Relaxed structures from a DFT study of interstitial H near the interface of amorphous Al2O3 on amorphous InGaZn4O7

They can include metastable forms and reference structures, such as a clean host or a free molecule. Learned potentials proposed many of the starting structures, and made any amorphous part.

A periodic cell (Al52Ga11HIn11O155Zn44, charge -1), relaxed in HSE06:
274
Lattice="11 0 0 0 11 0 0 0 25.5228" pbc="T T T"
Al 3.61 1.343 0.021
Zn 3.571 4.393 0.025
Zn 0.553 1.344 0.163
O 5.516 3.883 0.163
O 8.559 7.762 0.159
Al 10.683 4.596 0.331
Zn 2.251 6.952 0.324
Zn 5.082 8.63 0.347
Zn 10.517 7.91 0.418
Ga 6.642 0.495 0.488
O 7.005 9.728 0.554
In 7.565 5.83 0.652
O 3.191 8.826 0.755
Zn 8.621 2.287 1.413
O 2.995 5.612 1.419
O 6 7.206 1.409
O 3.958 1.849 1.684
O 10.44 1.551 1.819
O 6.869 1.351 2.098
O 7.775 3.969 2.056
O 10.866 4.484 2.114
O 0.858 7.601 2.101
In 7.747 8.454 2.09
In 5.722 3.189 2.252
Zn 4.459 6.521 2.373
O 8.629 6.579 2.539
Zn 1.363 5.71 2.566
Zn 2.364 8.893 2.594
Zn 10.731 10.893 2.789
O 9.538 9.361 2.929
Ga 3.057 0.953 3.041
O 1.685 10.675 3.035
Zn 0.337 2.793 3.145
O 4.87 4.869 3.297
In 8.943 4.821 3.626
Zn 10.492 7.704 3.551
O 3.791 7.911 3.617
O 6.955 9.58 3.615
O 4.4 0.013 3.845
O 2.182 2.444 3.785
Zn 6.304 0.642 3.852
O 5.559 2.542 4.35
O 1.964 5.458 4.44
Zn 5.297 8.925 4.431
In 3.441 3.852 4.629
Ga 8.636 10.005 4.572
O 10.215 3.389 4.679
O 10.272 0.152 4.776
Zn 5.763 5.697 4.825
O 0.912 8.366 4.884
O 9.967 6.288 5.006
Zn 2.604 7.315 5.079
Zn 0.995 10.305 5.225
O 7.672 0.414 5.349
O 7.587 5.008 5.276
O 6.341 7.354 5.545
Zn 4.249 0.44 5.735
In 0.392 4.82 5.731
O 8.927 8.609 5.732
Zn 9.426 1.526 5.943
Ga 8.118 6.855 5.891
O 4.646 4.624 6.078
O 2.4 0.202 6.215
In 6.452 3.2 6.181
O 5.113 9.73 6.186
In 10.719 7.916 6.615
O 1.808 3.57 6.671
O 3.238 7.729 6.85
Zn 6.638 10.805 6.917
O 5.365 1.447 7.009
Zn 1.526 1.644 7.055
O 8.193 2.441 7.144
Zn 5.316 8.132 7.231
O 0.566 6.141 7.417
O 0.709 9.465 7.492
Zn 2.734 9.572 7.485
O 10.706 1.453 7.606
O 8.758 6.931 7.706
Zn 4.703 5.112 7.963
O 6.277 4.045 8.178
Zn 2.328 6.777 8.243
Ga 1.989 3.821 8.528
O 5.614 6.754 8.521
O 6.771 9.655 8.46
Zn 4.248 1.165 8.584
Zn 9.725 2.847 8.561
Zn 0.046 10.821 8.695
Zn 7.022 2.379 8.817
Zn 7.333 5.627 8.834
O 2.568 2.105 8.891
O 3.827 10.289 8.927
Zn 10.288 5.699 8.983
O 3.135 5.112 9.098
In 8.345 8.526 9.139
O 8.813 4.464 9.34
O 0.425 3.992 9.439
O 9.509 10.127 9.713
O 5.703 1.409 9.92
O 2.371 7.726 9.858
O 8.589 2.041 10.083
Zn 5.721 10.254 10.114
O 10.488 7.105 10.279
O 1.178 10.967 10.289
O 7.555 7.082 10.383
Zn 5.543 7.277 10.384
In 2.852 9.6 10.717
Ga 8.605 0.372 10.845
In 2.165 1.685 10.994
Ga 8.453 3.667 11.126
Ga 1.114 7.281 11.104
Zn 3.497 5.103 11.217
O 4.789 8.842 11.229
O 6.628 3.886 11.335
Ga 5.424 2.465 11.392
Zn 0.448 4.388 11.414
O 7.179 10.443 11.403
O 3.726 3.181 11.462
Zn 10.823 9.953 11.528
Zn 9 6.94 11.704
O 3.542 0.323 11.793
O 9.636 4.916 11.85
O 4.968 6.144 11.931
O 1.753 5.763 12.048
O 1.26 8.81 12.077
O 9.823 0.448 12.195
O 0.767 2.648 12.188
O 9.408 8.682 12.548
Zn 6.482 5.281 12.76
O 8.463 2.621 12.885
Zn 4.766 7.865 12.975
Zn 7.768 9.627 13.049
O 5.646 1.661 13.144
Ga 10.205 1.994 13.168
Al 4.142 0.541 13.408
O 8.018 6.232 13.546
Zn 9.716 5.31 13.815
O 3.066 7.546 13.882
Al 2.083 6.082 14.004
Zn 10.734 8.526 13.95
Ga 7.146 2.424 14.141
Zn 4.351 3.25 14.093
O 6.353 8.347 14.102
O 3.198 1.67 14.248
Zn 1.579 2.671 14.192
O 2.791 4.45 14.243
O 0.319 6.606 14.265
O 4.238 10.004 14.328
O 10.521 3.7 14.372
O 6.243 4.09 14.357
O 0.173 1.244 14.483
O 7.229 10.659 14.65
O 1.194 9.629 14.802
Al 7.639 7.357 14.88
Al 2.825 8.953 14.91
Al 5.793 9.78 15.273
O 9.182 8.048 15.375
Al 0.343 10.974 15.609
O 7.811 1.909 15.799
Al 8.146 0.192 16.041
O 4.471 5.709 16.047
O 1.982 6.043 16.033
O 4.598 3.236 16.136
Al 10.751 3.76 16.093
Al 6.018 4.832 16.063
Al 0.331 6.657 16.102
O 9.713 10.419 16.089
O 1.512 3.294 16.246
Al 3.057 4.428 16.15
O 7.03 6.456 16.265
O 10.153 5.412 16.515
O 5.317 0.182 16.561
O 3.192 8.479 16.563
O 6.363 8.924 16.728
O 7.474 4.237 16.988
O 0.387 8.213 16.978
Al 9.678 8.796 16.978
O 0.995 0.545 17.051
Al 4.848 1.803 17.123
O 9.891 2.853 17.253
Al 3.473 6.514 17.372
Al 1.625 2.036 17.525
Al 7.992 2.62 17.54
Al 8.545 5.616 17.545
H 9.204 7.322 17.664
O 7.7 0.052 17.77
Al 1.928 8.701 17.794
O 3.116 4.724 17.935
Al 6.374 7.51 17.857
O 3.292 1.573 17.953
Al 6.068 10.284 17.987
O 6.168 2.397 18.202
O 4.928 6.663 18.45
O 2.364 7.219 18.59
O 9.532 9.524 18.669
O 7.46 6.467 18.762
O 1.101 2.973 18.924
O 2.217 10.045 18.86
O 8.789 1.951 19.105
Al 10.203 3.134 19.089
O 9.191 4.651 19.065
O 5.977 8.879 19.107
Al 8.943 0.178 19.226
O 5.073 0.178 19.319
Al 3.309 0.374 19.255
Al 2.529 4.201 19.485
Al 5.705 3.073 19.743
Al 5.219 5.942 20.042
Al 9.975 8.508 20.018
O 3.912 3.078 20.127
O 1.148 5.308 20.062
O 6.398 4.629 20.158
Al 8.14 5.585 20.176
O 0.705 8.417 20.166
O 10.684 0.295 20.288
Al 2.01 6.983 20.308
O 9.267 7.018 20.436
Al 1.159 10.155 20.423
O 3.589 5.574 20.624
Al 5.022 8.64 20.573
O 7.76 10.842 20.561
Al 6.097 0.337 20.842
O 2.439 0.427 20.802
O 10.524 3.069 20.94
O 3.296 8.336 20.97
O 5.875 2.044 21.172
O 5.831 7.166 21.199
Al 0.578 4.385 21.416
O 9.514 9.193 21.631
Al 10.735 1.468 21.663
O 5.282 9.996 21.654
Al 4.238 2.623 21.863
O 2.182 3.771 22.05
O 8.385 5.546 22.03
O 1.832 6.632 22.124
Al 9.017 7.311 22.16
Al 8.418 10.505 22.214
O 0.95 10.07 22.372
O 9.233 1.151 22.53
Al 3.285 5.339 22.487
Al 2.331 0.322 22.585
Al 2.967 8.065 22.733
O 3.934 1.151 22.807
O 4.696 4.069 22.839
O 1.053 1.63 22.937
O 6.839 0.314 23.012
O 10.795 4.814 22.968
O 7.628 7.924 23.006
Al 5.965 7.217 23.071
O 4.201 6.828 23.166
Al 8.963 4.587 23.342
O 10.427 7.488 23.252
Al 10.61 9.301 23.349
O 7.555 3.386 23.406
Al 5.062 10.567 23.377
Al 7.889 1.663 23.545
O 3.255 9.838 23.481
Al 0.812 6.36 23.637
Al 1.631 3.284 23.767
O 8.966 9.947 23.879
Al 6.038 4.218 23.996
O 2.278 5.103 24.087
O 5.751 8.867 24.075
O 6.522 5.88 24.213
O 1.923 7.868 24.199
Al 7.698 8.891 24.532
O 2.982 2.74 24.78
Al 2.11 9.565 24.983
O 5.041 0.405 25.081
O 0.375 3.173 25.093
O 9.072 4.753 25.122
O 0.29 9.532 25.072
O 8.013 1.476 25.268
O 0.342 6.16 25.414
O 2.167 0.313 25.488

A periodic cell (Al52Ga11HIn11O155Zn44, charge -1), relaxed in HSE06:
274
Lattice="11 0 0 0 11 0 0 0 25.5228" pbc="T T T"
Al 3.651 1.361 0.042
Zn 3.606 4.412 0.053
Zn 0.584 1.353 0.21
O 5.553 3.916 0.178
O 8.597 7.793 0.168
Al 10.724 4.615 0.315
Zn 2.291 6.977 0.322
Zn 10.555 7.952 0.435
Zn 5.115 8.655 0.352
Ga 6.679 0.525 0.495
O 7.041 9.758 0.558
In 7.605 5.855 0.663
O 3.224 8.853 0.757
Zn 8.648 2.316 1.437
O 3.018 5.641 1.431
O 6.028 7.228 1.412
O 3.988 1.88 1.698
O 10.458 1.572 1.841
O 6.894 1.377 2.109
O 7.796 4 2.071
O 10.901 4.506 2.097
O 0.868 7.639 2.102
In 7.766 8.482 2.099
In 5.747 3.217 2.274
Zn 4.483 6.553 2.385
O 8.656 6.608 2.549
Zn 1.374 5.745 2.566
Zn 2.378 8.929 2.599
Zn 10.758 10.919 2.84
Ga 3.065 0.98 3.046
O 9.544 9.392 2.951
O 1.703 10.711 2.995
Zn 0.351 2.833 3.15
O 4.884 4.898 3.313
Zn 10.498 7.728 3.559
O 3.796 7.936 3.624
O 6.953 9.593 3.628
In 8.941 4.855 3.653
O 2.195 2.476 3.786
O 4.411 0.042 3.851
Zn 6.313 0.664 3.861
O 5.582 2.566 4.361
O 1.962 5.488 4.446
Zn 5.293 8.951 4.456
In 3.437 3.889 4.634
Ga 8.629 10.017 4.591
O 10.218 3.424 4.676
O 10.262 0.172 4.808
Zn 5.752 5.731 4.854
O 0.904 8.383 4.894
O 9.967 6.31 5.026
Zn 2.601 7.347 5.086
O 7.58 5.045 5.298
O 7.662 0.42 5.374
Zn 0.936 10.303 5.358
O 6.326 7.385 5.584
Zn 4.245 0.479 5.734
In 0.392 4.846 5.744
O 8.915 8.621 5.75
Ga 8.099 6.877 5.933
Zn 9.405 1.539 5.971
O 4.636 4.647 6.093
O 2.4 0.243 6.226
In 6.442 3.227 6.199
O 5.072 9.752 6.208
In 10.702 7.916 6.629
O 1.801 3.602 6.685
O 3.234 7.745 6.864
Zn 6.616 10.809 6.933
O 5.361 1.465 7.023
Zn 1.515 1.681 7.064
O 8.181 2.47 7.162
Zn 5.336 8.163 7.277
O 0.545 6.16 7.441
O 0.698 9.515 7.43
Zn 2.766 9.596 7.466
O 10.69 1.482 7.616
O 8.742 6.947 7.743
Zn 4.675 5.131 7.986
O 6.242 4.053 8.197
Zn 2.316 6.791 8.248
Ga 1.961 3.851 8.548
O 6.745 9.619 8.453
Zn 4.227 1.19 8.588
Zn 9.708 2.875 8.59
O 5.596 6.763 8.563
Zn 0.021 10.836 8.67
Zn 6.996 2.394 8.83
O 2.543 2.127 8.895
Zn 7.293 5.628 8.895
O 3.821 10.309 8.936
Zn 10.231 5.725 9.002
O 3.105 5.143 9.117
In 8.315 8.52 9.219
O 0.381 4.021 9.431
O 8.771 4.47 9.377
O 9.497 10.14 9.707
O 2.273 7.782 9.84
O 5.682 1.401 9.93
O 8.545 2.05 10.108
Zn 5.688 10.242 10.114
O 10.405 7.137 10.307
O 1.144 10.955 10.267
Zn 5.518 7.279 10.432
O 7.527 7.077 10.461
In 2.824 9.611 10.708
Ga 8.547 0.373 10.834
In 2.114 1.687 10.985
Ga 1.052 7.282 11.093
Ga 8.396 3.661 11.171
O 6.575 3.908 11.343
Zn 3.442 5.121 11.294
O 4.74 8.85 11.25
Ga 5.368 2.487 11.38
Zn 0.393 4.39 11.43
O 7.204 10.306 11.351
O 3.669 3.193 11.454
Zn 10.776 9.995 11.479
O 3.437 0.305 11.821
Zn 8.969 6.946 11.815
O 9.579 4.899 11.889
O 1.682 5.783 12.038
O 4.923 6.172 11.972
O 0.695 2.629 12.129
O 1.202 8.822 12.086
O 9.738 0.44 12.204
O 9.462 8.657 12.695
Zn 6.447 5.312 12.79
O 5.585 1.59 13.044
O 8.366 2.6 12.977
Zn 4.747 7.897 13.024
Zn 7.841 9.646 13.076
Ga 10.158 1.982 13.185
Al 4.115 0.509 13.405
O 8 6.224 13.625
Zn 0.074 8.572 13.777
Zn 9.65 5.21 13.873
O 3.003 7.535 13.911
Ga 6.95 2.392 14.138
Zn 4.247 3.284 14.11
Al 1.98 6.085 14.104
O 6.402 8.358 14.132
Zn 1.565 2.657 14.186
O 2.675 4.44 14.227
O 0.19 6.628 14.233
O 0.269 1.132 14.348
O 3.217 1.645 14.299
O 10.547 3.602 14.316
O 6.086 4.102 14.305
O 4.291 9.96 14.325
O 7.343 10.704 14.64
Al 7.58 7.293 15.006
Al 2.914 8.913 14.997
O 1.291 9.613 14.965
Al 5.905 9.796 15.29
Al 0.375 0.004 15.62
Al 8.301 0.452 15.935
O 6.729 1.805 15.865
O 9.114 7.672 15.87
O 9.733 10.34 15.923
O 4.295 5.706 16.013
O 1.75 5.992 16.016
O 9.123 2.065 16.14
Al 10.489 3.33 16.059
Al 5.816 4.737 16.056
Al 0.044 6.573 16.069
O 1.441 3.205 16.233
O 4.494 3.287 16.177
Al 2.871 4.436 16.174
O 6.81 6.31 16.233
O 9.936 5.178 16.409
O 3.199 8.352 16.628
O 5.199 10.936 16.627
O 6.588 8.873 16.697
Al 4.962 1.726 16.918
Al 9.712 8.919 16.947
O 7.33 4.076 17.01
O 0.771 0.679 17.122
O 0.279 8.073 17.119
Al 7.722 2.366 17.441
Al 3.505 6.494 17.42
Al 8.476 5.312 17.484
Al 1.673 2.052 17.576
H 10.587 3.195 17.619
O 7.738 0.184 17.688
Al 6.444 7.439 17.785
Al 1.882 8.594 17.816
O 3.35 1.501 17.854
O 3.037 4.743 17.956
Al 6.153 10.222 17.969
O 6.081 2.273 18.279
O 5.031 6.567 18.439
O 7.791 6.57 18.54
O 9.466 9.49 18.632
O 2.43 7.193 18.659
O 2.175 10.036 18.761
O 8.961 2.003 18.866
Al 3.358 0.306 19.148
O 1.25 2.896 19.088
O 9.219 4.614 19.062
O 6.052 8.799 19.065
Al 9.008 0.243 19.162
Al 10.306 3.175 19.192
O 5.1 0.046 19.346
Al 2.535 4.19 19.524
Al 5.717 3.129 19.726
Al 9.998 8.563 20.028
O 6.463 4.71 20.056
O 1.141 5.31 20.101
Al 8.217 5.647 20.112
Al 5.208 5.958 20.084
O 0.726 8.441 20.148
O 10.699 0.305 20.249
O 3.96 3.145 20.152
Al 2.037 6.975 20.347
O 9.318 7.058 20.43
Al 1.198 10.174 20.37
Al 5.081 8.683 20.55
O 7.816 10.95 20.512
O 2.51 0.382 20.737
O 3.593 5.605 20.662
Al 6.126 0.373 20.811
O 10.539 3.075 21.003
O 3.35 8.367 20.974
O 5.93 2.087 21.146
O 5.873 7.186 21.192
Al 0.605 4.397 21.469
O 9.512 9.234 21.615
Al 10.797 1.447 21.674
O 5.397 9.996 21.668
Al 4.31 2.645 21.859
O 8.421 5.572 21.993
O 2.208 3.807 22.081
O 1.866 6.667 22.147
Al 9.049 7.335 22.157
Al 8.437 10.556 22.194
O 0.959 10.119 22.335
Al 2.394 0.325 22.527
O 9.288 1.17 22.539
Al 3.314 5.358 22.523
Al 3.017 8.094 22.737
O 3.995 1.156 22.759
O 4.744 4.095 22.839
O 1.133 1.639 22.91
O 6.889 0.363 23.008
O 10.809 4.868 22.989
O 7.667 7.936 23.016
Al 6.006 7.241 23.074
O 4.243 6.851 23.174
O 10.463 7.537 23.236
Al 8.975 4.631 23.337
Al 10.638 9.347 23.346
O 7.59 3.411 23.406
Al 5.118 10.596 23.37
O 3.29 9.869 23.466
Al 7.947 1.694 23.559
Al 0.836 6.402 23.648
Al 1.694 3.279 23.783
O 8.991 9.978 23.866
Al 6.075 4.24 24.012
O 2.318 5.128 24.114
O 5.791 8.893 24.081
O 6.572 5.899 24.211
O 1.961 7.905 24.202
Al 7.737 8.917 24.535
O 3.059 2.756 24.771
Al 2.146 9.6 24.986
O 5.082 0.436 25.075
O 0.426 3.179 25.091
O 9.104 4.775 25.121
O 0.324 9.573 25.059
O 8.053 1.509 25.282
O 0.369 6.195 25.414
O 2.206 0.341 25.505

A periodic cell (Al52Ga11In11O155Zn44), relaxed in r2SCAN:
273
Lattice="11 0 0 0 11 0 0 0 25.5228" pbc="T T T"
O 2.176 0.309 0.002
Al 3.62 1.339 0.059
Zn 3.551 4.37 0.059
Zn 0.551 1.314 0.215
O 5.501 3.863 0.185
O 8.57 7.756 0.185
Al 10.68 4.563 0.351
Zn 2.257 6.951 0.376
Zn 5.091 8.634 0.392
Ga 6.648 0.498 0.52
Zn 10.523 7.896 0.457
O 7.012 9.729 0.586
In 7.573 5.819 0.68
O 3.208 8.83 0.798
Zn 8.621 2.299 1.437
O 6.013 7.198 1.441
O 2.99 5.588 1.45
O 3.95 1.862 1.716
O 10.425 1.547 1.846
O 6.875 1.36 2.13
O 7.759 3.976 2.074
O 10.85 4.459 2.143
O 0.87 7.596 2.099
In 7.751 8.454 2.131
In 5.7 3.186 2.284
Zn 4.463 6.511 2.387
Zn 1.347 5.692 2.582
O 8.688 6.593 2.571
Zn 2.363 8.89 2.634
Zn 10.729 10.888 2.814
O 9.545 9.359 2.968
Ga 3.053 0.943 3.068
O 1.678 10.67 3.051
Zn 0.334 2.768 3.175
O 4.872 4.87 3.329
Zn 10.486 7.678 3.539
In 8.943 4.812 3.648
O 3.803 7.905 3.622
O 6.958 9.585 3.665
O 2.161 2.426 3.814
O 4.411 10.975 3.832
Zn 6.32 0.615 3.86
O 5.489 2.503 4.396
O 1.952 5.46 4.446
Zn 5.264 8.957 4.45
Ga 8.654 10.017 4.615
O 10.202 3.361 4.715
In 3.427 3.839 4.671
O 10.292 0.165 4.805
Zn 5.744 5.75 4.834
O 0.93 8.375 4.851
O 9.953 6.302 5.04
Zn 2.61 7.297 5.07
Zn 1.032 10.324 5.235
O 7.565 5.007 5.283
O 7.68 0.442 5.368
O 6.361 7.382 5.57
Zn 4.329 0.541 5.707
In 0.381 4.825 5.748
O 8.926 8.638 5.809
Zn 9.446 1.579 5.924
Ga 8.134 6.859 5.923
O 4.652 4.66 6.094
O 2.471 0.259 6.175
In 6.464 3.238 6.185
O 5.087 9.769 6.215
In 10.761 7.965 6.605
O 1.847 3.584 6.652
O 3.288 7.739 6.814
Zn 6.672 10.795 6.932
Zn 1.542 1.653 7.019
O 5.426 1.464 7.056
O 8.219 2.477 7.156
Zn 5.393 8.163 7.252
O 0.586 6.177 7.415
O 0.79 9.537 7.431
Zn 2.858 9.609 7.394
O 10.73 1.501 7.597
O 8.735 6.878 7.743
Zn 4.694 5.128 7.964
O 6.256 4.046 8.214
Zn 2.368 6.798 8.185
O 6.796 9.588 8.435
Ga 1.977 3.839 8.511
O 5.596 6.762 8.541
Zn 4.252 1.207 8.583
Zn 9.717 2.877 8.551
Zn 0.073 10.858 8.641
Zn 7.006 2.36 8.793
O 2.579 2.136 8.905
Zn 7.301 5.635 8.857
Zn 10.224 5.735 8.899
O 3.868 10.319 8.913
O 3.118 5.139 9.101
In 8.394 8.492 9.216
O 0.389 4.04 9.38
O 8.791 4.478 9.354
O 9.538 10.169 9.693
O 2.309 7.795 9.772
O 5.712 1.397 9.937
O 8.566 2.06 10.098
Zn 5.701 10.222 10.055
O 10.357 7.188 10.189
O 1.168 0.008 10.273
Zn 5.535 7.294 10.394
O 7.522 7.059 10.455
In 2.845 9.635 10.672
Ga 8.539 0.371 10.803
Ga 1.011 7.332 10.946
In 2.163 1.726 11.007
Ga 8.427 3.709 11.107
Zn 3.494 5.117 11.123
O 4.747 8.843 11.228
Zn 0.364 4.41 11.344
O 7.187 10.311 11.323
Ga 5.421 2.466 11.398
O 6.607 3.903 11.358
Zn 10.791 10.063 11.441
O 3.727 3.215 11.515
O 3.523 0.33 11.79
Zn 8.965 6.933 11.797
O 9.592 4.973 11.87
O 1.681 5.811 11.905
O 4.912 6.147 11.926
O 1.181 8.828 12.001
O 0.682 2.681 12.113
O 9.697 0.442 12.221
O 9.399 8.652 12.639
Zn 6.43 5.311 12.759
O 8.494 2.773 12.984
Zn 4.742 7.867 12.963
Zn 7.755 9.605 13.038
O 5.684 1.598 13.113
Ga 10.189 1.989 13.145
Al 4.136 0.552 13.403
O 7.963 6.206 13.636
Al 1.973 6.094 13.726
Zn 0.01 8.618 13.675
O 3.018 7.519 13.84
Zn 9.448 5.031 13.879
Zn 4.25 3.356 14.029
Ga 7.088 2.437 14.136
O 6.318 8.345 14.083
O 3.203 1.743 14.179
Zn 1.54 2.716 14.175
O 2.673 4.538 14.23
O 0.365 6.77 14.244
O 0.252 1.198 14.345
O 6.124 4.088 14.324
O 4.192 10.004 14.341
O 10.689 3.781 14.44
O 7.194 10.651 14.614
O 1.239 9.638 14.814
Al 2.833 8.893 14.923
Al 7.511 7.319 14.974
Al 5.757 9.786 15.249
Al 0.379 0.01 15.55
O 7.843 1.908 15.773
O 8.912 7.982 15.809
Al 8.117 0.187 15.986
O 4.21 5.723 16.044
Al 0.081 6.725 16.015
O 9.722 10.481 15.959
Al 5.802 4.792 16.058
O 1.624 3.08 16.227
O 4.58 3.273 16.163
Al 0.022 4.077 16.172
Al 2.886 4.419 16.199
O 6.716 6.397 16.23
O 1.313 5.507 16.293
O 9.805 5.564 16.379
O 5.33 0.201 16.541
O 3.078 8.31 16.557
O 6.199 8.888 16.706
O 7.32 4.179 16.956
O 0.279 8.181 17.046
Al 9.699 9.013 16.958
O 0.911 0.462 17.09
Al 4.85 1.812 17.122
O 9.984 3.097 17.207
Al 1.629 1.928 17.544
Al 8.037 2.626 17.467
Al 8.463 5.395 17.51
Al 3.55 6.45 17.542
O 7.725 10.915 17.713
Al 6.391 7.478 17.812
Al 1.873 8.621 17.826
O 3.306 1.503 17.961
O 3.123 4.697 18.001
Al 6.051 10.241 17.971
O 6.203 2.328 18.212
O 5.037 6.556 18.509
O 7.751 6.62 18.574
O 2.4 7.184 18.653
O 9.506 9.43 18.677
O 2.23 9.992 18.848
O 8.887 1.873 18.931
O 1.134 2.913 18.933
Al 10.243 3.12 19.045
O 9.122 4.577 19.067
O 5.998 8.825 19.107
Al 8.95 0.126 19.202
O 5.095 0.123 19.332
Al 3.335 0.306 19.258
Al 2.512 4.14 19.531
Al 5.757 3.08 19.72
O 3.961 3.08 20.139
O 6.457 4.675 20.079
O 1.125 5.279 20.078
Al 5.195 5.905 20.143
Al 9.998 8.49 20.067
Al 8.171 5.624 20.15
O 0.724 8.391 20.165
O 10.687 0.241 20.278
Al 2.008 6.944 20.359
Al 1.184 10.124 20.433
O 9.337 6.977 20.472
Al 5.05 8.626 20.59
O 7.785 10.845 20.552
O 3.566 5.559 20.673
Al 6.119 0.327 20.849
O 2.46 0.39 20.799
O 10.511 3.038 20.911
O 3.319 8.317 20.999
O 5.943 2.051 21.155
O 5.862 7.144 21.227
Al 0.541 4.364 21.435
O 9.507 9.173 21.647
Al 10.742 1.442 21.651
O 5.32 9.975 21.672
Al 4.31 2.601 21.863
O 8.356 5.542 22.032
O 2.154 3.767 22.052
O 1.824 6.63 22.162
Al 9.022 7.289 22.198
Al 8.424 10.497 22.227
O 0.964 10.036 22.377
O 9.243 1.142 22.532
Al 3.272 5.315 22.532
Al 2.355 0.301 22.587
O 3.975 1.127 22.78
O 4.711 4.062 22.835
Al 2.974 8.057 22.769
O 1.068 1.601 22.924
O 6.853 0.309 23.019
O 10.764 4.806 22.979
O 7.635 7.917 23.038
Al 5.973 7.206 23.116
O 4.206 6.809 23.19
O 10.432 7.484 23.288
O 7.542 3.37 23.416
Al 8.935 4.58 23.354
Al 10.623 9.298 23.389
Al 5.08 10.556 23.397
O 3.265 9.834 23.506
Al 7.907 1.654 23.568
Al 0.809 6.345 23.677
Al 1.637 3.241 23.774
O 8.976 9.947 23.898
Al 6.031 4.202 24.027
O 2.268 5.073 24.11
O 5.755 8.86 24.11
O 6.532 5.863 24.239
O 1.935 7.854 24.246
Al 7.712 8.891 24.565
O 3.016 2.717 24.761
Al 2.123 9.56 25.027
O 5.051 0.407 25.099
O 0.387 3.139 25.111
O 9.068 4.724 25.139
O 0.299 9.532 25.106
O 8.028 1.471 25.294
O 0.339 6.134 25.445
